Relaxed crystal structures

Ta2WSeS5 (Cm), relaxed in r2SCAN+D4:
{"group": "Cm", "cell": {"a": 5.724, "b": 9.896, "c": 6.519, "beta": 106.92}, "sites": [["Ta", "4b", 0, 0.1677, 0], ["W", "2a", 0.4925, 0, 0.0011], ["Se", "2a", 0.9149, 0, 0.2746], ["S", "2a", 0.7439, 0, 0.7601], ["S", "4b", 0.2522, 0.1643, 0.7527], ["S", "4b", 0.4155, 0.1643, 0.2478]]}

Ta2S (P4/nmm), relaxed in r2SCAN+D4:
{"group": "P4/nmm", "origin": 2, "cell": {"a": 3.312, "c": 9.335}, "sites": [["Ta", "2c", 0.25, 0.25, 0.0832], ["Ta", "2c", 0.25, 0.25, 0.7338], ["S", "2c", 0.25, 0.25, 0.3704]]}

Ta5SeS (I4mm), relaxed in r2SCAN+D4:
{"group": "I4mm", "cell": {"a": 3.328, "c": 22.752}, "sites": [["Ta", "2a", 0, 0, 0], ["Ta", "2a", 0, 0, 0.5706], ["Ta", "2a", 0, 0, 0.4292], ["Ta", "2a", 0, 0, 0.1454], ["Ta", "2a", 0, 0, 0.8565], ["S", "2a", 0, 0, 0.688], ["Se", "2a", 0, 0, 0.3025]]}

Ta4WSe2 (I4/mmm), relaxed in r2SCAN+D4:
{"group": "I4/mmm", "cell": {"a": 3.326, "c": 23.564}, "sites": [["W", "2a", 0, 0, 0], ["Ta", "4e", 0, 0, 0.5657], ["Ta", "4e", 0, 0, 0.1354], ["Se", "4e", 0, 0, 0.688]]}

Ta6SeS (P4mm), relaxed in r2SCAN+D4:
{"group": "P4mm", "cell": {"a": 3.325, "c": 13.153}, "sites": [["Se", "1a", 0, 0, 0], ["Ta", "1b", 0.5, 0.5, 0.0943], ["Ta", "1a", 0, 0, 0.2193], ["Ta", "1b", 0.5, 0.5, 0.3407], ["Ta", "1a", 0, 0, 0.4679], ["Ta", "1b", 0.5, 0.5, 0.5892], ["Ta", "1a", 0, 0, 0.7173], ["S", "1b", 0.5, 0.5, 0.7934]]}

Ta4SeS (P4mm), relaxed in r2SCAN+D4:
{"group": "P4mm", "cell": {"a": 3.342, "c": 9.712}, "sites": [["Se", "1a", 0, 0, 0], ["Ta", "1b", 0.5, 0.5, 0.1265], ["Ta", "1a", 0, 0, 0.2954], ["Ta", "1b", 0.5, 0.5, 0.4531], ["Ta", "1a", 0, 0, 0.6274], ["S", "1b", 0.5, 0.5, 0.7258]]}

Ta7S (P4/nmm), relaxed in r2SCAN+D4:
{"group": "P4/nmm", "origin": 2, "cell": {"a": 3.301, "c": 25.969}, "sites": [["Ta", "2c", 0.25, 0.25, 0.0316], ["Ta", "2c", 0.25, 0.25, 0.9045], ["Ta", "2c", 0.25, 0.25, 0.1585], ["Ta", "2c", 0.25, 0.25, 0.7783], ["Ta", "2c", 0.25, 0.25, 0.2862], ["Ta", "2c", 0.25, 0.25, 0.6522], ["Ta", "2c", 0.25, 0.25, 0.4135], ["S", "2c", 0.25, 0.25, 0.548]]}

Ta9S (P4/nmm), relaxed in r2SCAN+D4:
{"group": "P4/nmm", "origin": 2, "cell": {"a": 3.301, "c": 32.579}, "sites": [["Ta", "2c", 0.25, 0.25, 0.0254], ["Ta", "2c", 0.25, 0.25, 0.9238], ["Ta", "2c", 0.25, 0.25, 0.1267], ["Ta", "2c", 0.25, 0.25, 0.8225], ["Ta", "2c", 0.25, 0.25, 0.2277], ["Ta", "2c", 0.25, 0.25, 0.7219], ["Ta", "2c", 0.25, 0.25, 0.3295], ["Ta", "2c", 0.25, 0.25, 0.6213], ["Ta", "2c", 0.25, 0.25, 0.4309], ["S", "2c", 0.25, 0.25, 0.5383]]}

Ta9S (P4/mmm), relaxed in r2SCAN+D4:
{"group": "P4/mmm", "cell": {"a": 3.328, "c": 15.717}, "sites": [["S", "1a", 0, 0, 0], ["Ta", "2h", 0.5, 0.5, 0.0909], ["Ta", "2g", 0, 0, 0.1884], ["Ta", "2h", 0.5, 0.5, 0.2908], ["Ta", "2g", 0, 0, 0.3957], ["Ta", "1d", 0.5, 0.5, 0.5]]}

Ta9S (Amm2), relaxed in r2SCAN+D4:
{"group": "Amm2", "cell": {"a": 3.302, "b": 3.279, "c": 32.314}, "sites": [["Ta", "2a", 0, 0, 0], ["Ta", "2b", 0.5, 0, 0.5522], ["Ta", "2a", 0, 0, 0.1021], ["Ta", "2b", 0.5, 0, 0.6545], ["Ta", "2a", 0, 0, 0.2053], ["Ta", "2b", 0.5, 0, 0.7565], ["Ta", "2a", 0, 0, 0.3083], ["Ta", "2b", 0.5, 0, 0.8581], ["Ta", "2a", 0, 0, 0.4117], ["S", "2b", 0.5, 0, 0.9422]]}
